Relaxed structures: Im-3m W(111) on Pm-3m PrB6(111)

7 cells of W(111) on 4 of PrB6(111), with [3-1-2] along [10-1]; the film is strained by −1.1% and −1.1% in the plane and +1.0% along its normal. The learned potential PET-MAD placed the film on the substrate, for up to three pairs of terminations. DFT then relaxed up to 6 Å on each side of the interface, with the rest of the substrate held and the rest of the film rigid, and the same atoms of each slab alone.

The interface (B120Pr20W91), relaxed in r2SCAN+rVV10:
231
Lattice="11.6958 0 0 -5.8479 10.1288 0 0 0 35.84" pbc="T T F"
B 0.807 0.465 6.636
B 5.043 0.464 6.642
B 6.655 0.465 6.636
B 10.891 0.464 6.642
B 2.927 4.136 6.638
B 8.775 4.136 6.638
B -2.117 5.529 6.636
B 2.119 5.528 6.642
B 3.731 5.529 6.636
B 7.967 5.528 6.642
B 0.003 9.2 6.638
B 5.851 9.2 6.638
Pr -0.007 3.375 7.048
Pr 5.841 3.375 7.048
Pr -2.931 8.44 7.048
Pr 2.917 8.44 7.048
B 2.065 1.194 7.375
B 3.784 1.193 7.375
B 7.913 1.194 7.375
B 9.632 1.193 7.375
B 2.924 2.679 7.37
B 8.772 2.679 7.37
B -0.859 6.258 7.375
B 0.861 6.257 7.375
B 4.989 6.258 7.375
B 6.708 6.257 7.375
B 0 7.743 7.37
B 5.848 7.743 7.37
B 2.924 0.69 8.856
B 8.771 0.69 8.856
B 2.056 2.191 8.853
B 3.789 2.19 8.855
B 7.904 2.191 8.853
B 9.637 2.19 8.855
B 0 5.754 8.856
B 5.847 5.754 8.856
B -0.868 7.255 8.853
B 0.865 7.254 8.855
B 4.98 7.255 8.853
B 6.713 7.254 8.855
Pr -2.922 5.059 9.412
Pr 2.926 5.059 9.412
Pr -5.846 10.124 9.412
Pr 0.002 10.124 9.412
B -0.88 2.871 9.831
B 0.877 2.871 9.83
B 4.968 2.871 9.831
B 6.725 2.871 9.83
B -0.003 4.393 9.832
B 5.845 4.393 9.832
B -3.804 7.936 9.831
B -2.047 7.936 9.83
B 2.044 7.936 9.831
B 3.801 7.936 9.83
B -2.927 9.458 9.832
B 2.921 9.458 9.832
B 0.001 2.368 11.273
B 5.848 2.368 11.273
B -0.875 3.882 11.273
B 0.873 3.881 11.273
B 4.973 3.882 11.273
B 6.721 3.881 11.273
B -2.923 7.433 11.273
B 2.925 7.433 11.273
B -3.799 8.946 11.273
B -2.051 8.946 11.273
B 2.049 8.946 11.273
B 3.797 8.946 11.273
Pr 2.924 1.688 11.786
Pr 8.772 1.688 11.786
Pr 0 6.753 11.786
Pr 5.848 6.753 11.786
B 0.01 1.011 12.223
B 5.826 1.005 12.24
B -2.045 4.582 12.243
B 7.894 4.567 12.224
B -4.958 9.618 12.248
B -0.887 9.611 12.248
B 0.87 9.617 12.222
B 4.99 9.607 12.24
B 2.051 4.541 12.255
B 3.812 4.572 12.255
B -2.926 6.093 12.25
B 2.909 6.082 12.254
B 6.737 0.481 13.648
B 10.839 0.527 13.647
B 8.746 4.056 13.649
B 0.898 0.542 13.651
B 4.972 0.46 13.71
B 2.974 4.033 13.69
B 2.007 5.538 13.685
B -2.086 5.599 13.714
B 3.792 5.623 13.69
B 7.854 5.566 13.652
B 0.024 9.082 13.652
B 5.891 9.136 13.713
Pr -0.092 3.395 14.136
Pr 3.001 8.522 14.131
Pr 5.872 3.263 14.152
Pr -2.922 8.447 14.369
B 2.059 1.193 14.642
B 7.915 1.159 14.587
B 9.662 1.206 14.59
B 8.748 2.698 14.589
B 6.707 6.245 14.646
B 0.011 7.752 14.645
B 3.807 1.104 14.729
B 3.014 2.662 14.67
B 0.801 6.187 14.671
B -0.943 6.284 14.733
B 4.956 6.342 14.673
B 5.911 7.803 14.73
B 8.81 0.661 16.039
B 7.868 2.168 16.036
B 9.644 2.232 16.039
B 2.033 2.262 16.06
B 5.792 5.687 16.063
B 0.956 7.239 16.06
B 2.79 0.615 16.17
B 3.787 2.057 16.235
B -0.096 5.822 16.236
B 6.843 7.164 16.173
B 5.098 7.308 16.24
B -0.851 7.408 16.172
Pr -0.093 0.368 16.403
Pr 8.508 4.794 16.415
Pr 2.914 5.058 16.358
Pr 0.367 10.032 16.41
B 0.698 3.08 16.622
B 5.744 4.118 16.623
B 2.341 7.979 16.621
B 6.718 2.786 17.105
B -0.942 2.921 17.111
B 3.002 9.486 17.112
B 4.993 2.641 17.254
B -0.193 4.483 17.254
B -3.638 7.672 17.344
B 3.991 8.066 17.262
B -1.902 8.201 17.348
B -3.235 9.439 17.343
W 8.775 1.692 18.213
W 4.338 0.275 18.564
W 1.217 3.076 18.617
W 5.496 4.581 18.616
W -1.969 6.235 18.597
W 2.046 7.542 18.612
W 6.368 8.704 18.576
W 6.267 2.151 19.299
W -1.284 3.632 19.301
W 3.775 9.425 19.302
W 2.013 0.63 19.428
W 7.208 6.503 19.431
W -0.475 8.074 19.422
W 2.918 5.067 19.462
W -0.466 1.206 20.24
W 7.951 4.071 20.245
W 1.26 9.929 20.236
W 3.724 2.67 20.285
W 0.434 5.571 20.279
W 4.588 6.968 20.277
W -2.93 8.448 20.391
W 4.588 0.282 21.21
W 8.764 1.691 21.159
W 1.218 3.124 21.234
W 5.445 4.569 21.238
W -2.065 6.017 21.218
W 2.082 7.508 21.234
W 6.229 8.906 21.213
W 2.062 0.732 22.145
W 6.263 2.173 22.135
W -1.266 3.614 22.134
W 2.916 5.07 22.136
W 7.096 6.499 22.146
W -0.412 7.978 22.147
W 3.745 9.416 22.132
W -0.437 1.203 23.036
W 3.748 2.656 23.041
W 7.942 4.097 23.035
W 0.409 5.553 23.038
W 4.586 6.997 23.042
W 1.246 9.909 23.033
W -2.932 8.447 23.061
W 4.586 0.246 23.979
W 8.763 1.693 23.979
W 1.244 3.14 23.979
W 5.421 4.587 23.979
W -2.097 6.034 23.979
W 2.08 7.481 23.979
W 6.257 8.928 23.979
W 2.08 0.729 24.905
W 6.258 2.176 24.905
W -1.261 3.623 24.905
W 2.916 5.07 24.905
W 7.093 6.517 24.905
W -0.426 7.964 24.905
W 3.751 9.411 24.905
W -0.425 1.212 25.824
W 3.752 2.658 25.824
W 7.929 4.105 25.824
W 0.41 5.552 25.824
W 4.587 6.999 25.824
W -2.931 8.446 25.824
W 1.246 9.893 25.824
W 4.588 0.247 26.75
W 8.765 1.694 26.75
W 1.246 3.141 26.75
W 5.423 4.588 26.75
W -2.095 6.035 26.75
W 2.082 7.482 26.75
W 6.259 8.929 26.75
W 2.084 0.729 27.715
W 6.261 2.176 27.715
W -1.258 3.623 27.715
W 2.919 5.07 27.715
W 7.096 6.517 27.715
W -0.422 7.964 27.715
W 3.755 9.411 27.715
W -0.423 1.213 28.523
W 3.754 2.66 28.523
W 7.931 4.107 28.523
W 0.413 5.554 28.523
W 4.59 7.001 28.523
W -2.929 8.448 28.523
W 1.248 9.895 28.523
W 4.588 0.247 29.264
W 8.765 1.694 29.264
W 1.246 3.141 29.264
W 5.424 4.588 29.264
W -2.095 6.035 29.264
W 2.082 7.482 29.264
W 6.259 8.929 29.264

The strained slab of Im-3m W(111) alone (W91), relaxed in r2SCAN+rVV10:
91
Lattice="11.6958 0 0 -5.8479 10.1288 0 0 0 24" pbc="T T F"
W 4.588 0.24 6.716
W 8.765 1.687 6.716
W 1.246 3.134 6.716
W 5.423 4.581 6.716
W -2.096 6.028 6.716
W 2.081 7.475 6.716
W 6.258 8.922 6.716
W 2.081 0.724 7.46
W 6.258 2.171 7.46
W -1.261 3.618 7.46
W 2.916 5.065 7.46
W 7.093 6.512 7.46
W -0.426 7.959 7.46
W 3.751 9.406 7.46
W -0.428 1.208 8.201
W 3.749 2.655 8.201
W 7.926 4.102 8.201
W 0.407 5.549 8.201
W 4.584 6.996 8.201
W -2.935 8.443 8.201
W 1.243 9.89 8.201
W 4.588 0.24 9.23
W 8.765 1.687 9.23
W 1.246 3.134 9.23
W 5.423 4.581 9.23
W -2.096 6.028 9.23
W 2.081 7.475 9.23
W 6.258 8.922 9.23
W 2.081 0.722 10.128
W 6.258 2.169 10.128
W -1.26 3.616 10.128
W 2.917 5.063 10.128
W 7.094 6.51 10.128
W -0.425 7.957 10.128
W 3.752 9.404 10.128
W -0.425 1.207 11.058
W 3.752 2.654 11.058
W 7.929 4.101 11.058
W 0.411 5.548 11.058
W 4.588 6.995 11.058
W -2.931 8.442 11.058
W 1.246 9.889 11.058
W 4.588 0.24 11.998
W 8.765 1.687 11.998
W 1.246 3.134 11.998
W 5.423 4.581 11.998
W -2.095 6.028 11.998
W 2.082 7.475 11.998
W 6.259 8.922 11.998
W 2.082 0.723 12.924
W 6.259 2.17 12.924
W -1.259 3.617 12.924
W 2.918 5.064 12.924
W 7.095 6.511 12.924
W -0.424 7.958 12.924
W 3.753 9.405 12.924
W -0.423 1.206 13.843
W 3.754 2.653 13.843
W 7.931 4.1 13.843
W 0.412 5.547 13.843
W 4.589 6.994 13.843
W -2.929 8.441 13.843
W 1.248 9.888 13.843
W 4.59 0.242 14.769
W 8.767 1.689 14.769
W 1.248 3.136 14.769
W 5.425 4.583 14.769
W -2.093 6.03 14.769
W 2.083 7.477 14.769
W 6.261 8.924 14.769
W 2.086 0.724 15.734
W 6.263 2.171 15.734
W -1.256 3.617 15.734
W 2.921 5.064 15.734
W 7.098 6.511 15.734
W -0.421 7.958 15.734
W 3.756 9.405 15.734
W -0.421 1.208 16.542
W 3.756 2.655 16.542
W 7.933 4.102 16.542
W 0.415 5.549 16.542
W 4.592 6.996 16.542
W -2.927 8.443 16.542
W 1.25 9.89 16.542
W 4.59 0.242 17.283
W 8.767 1.689 17.283
W 1.248 3.136 17.283
W 5.425 4.583 17.283
W -2.093 6.03 17.283
W 2.084 7.477 17.283
W 6.261 8.924 17.283
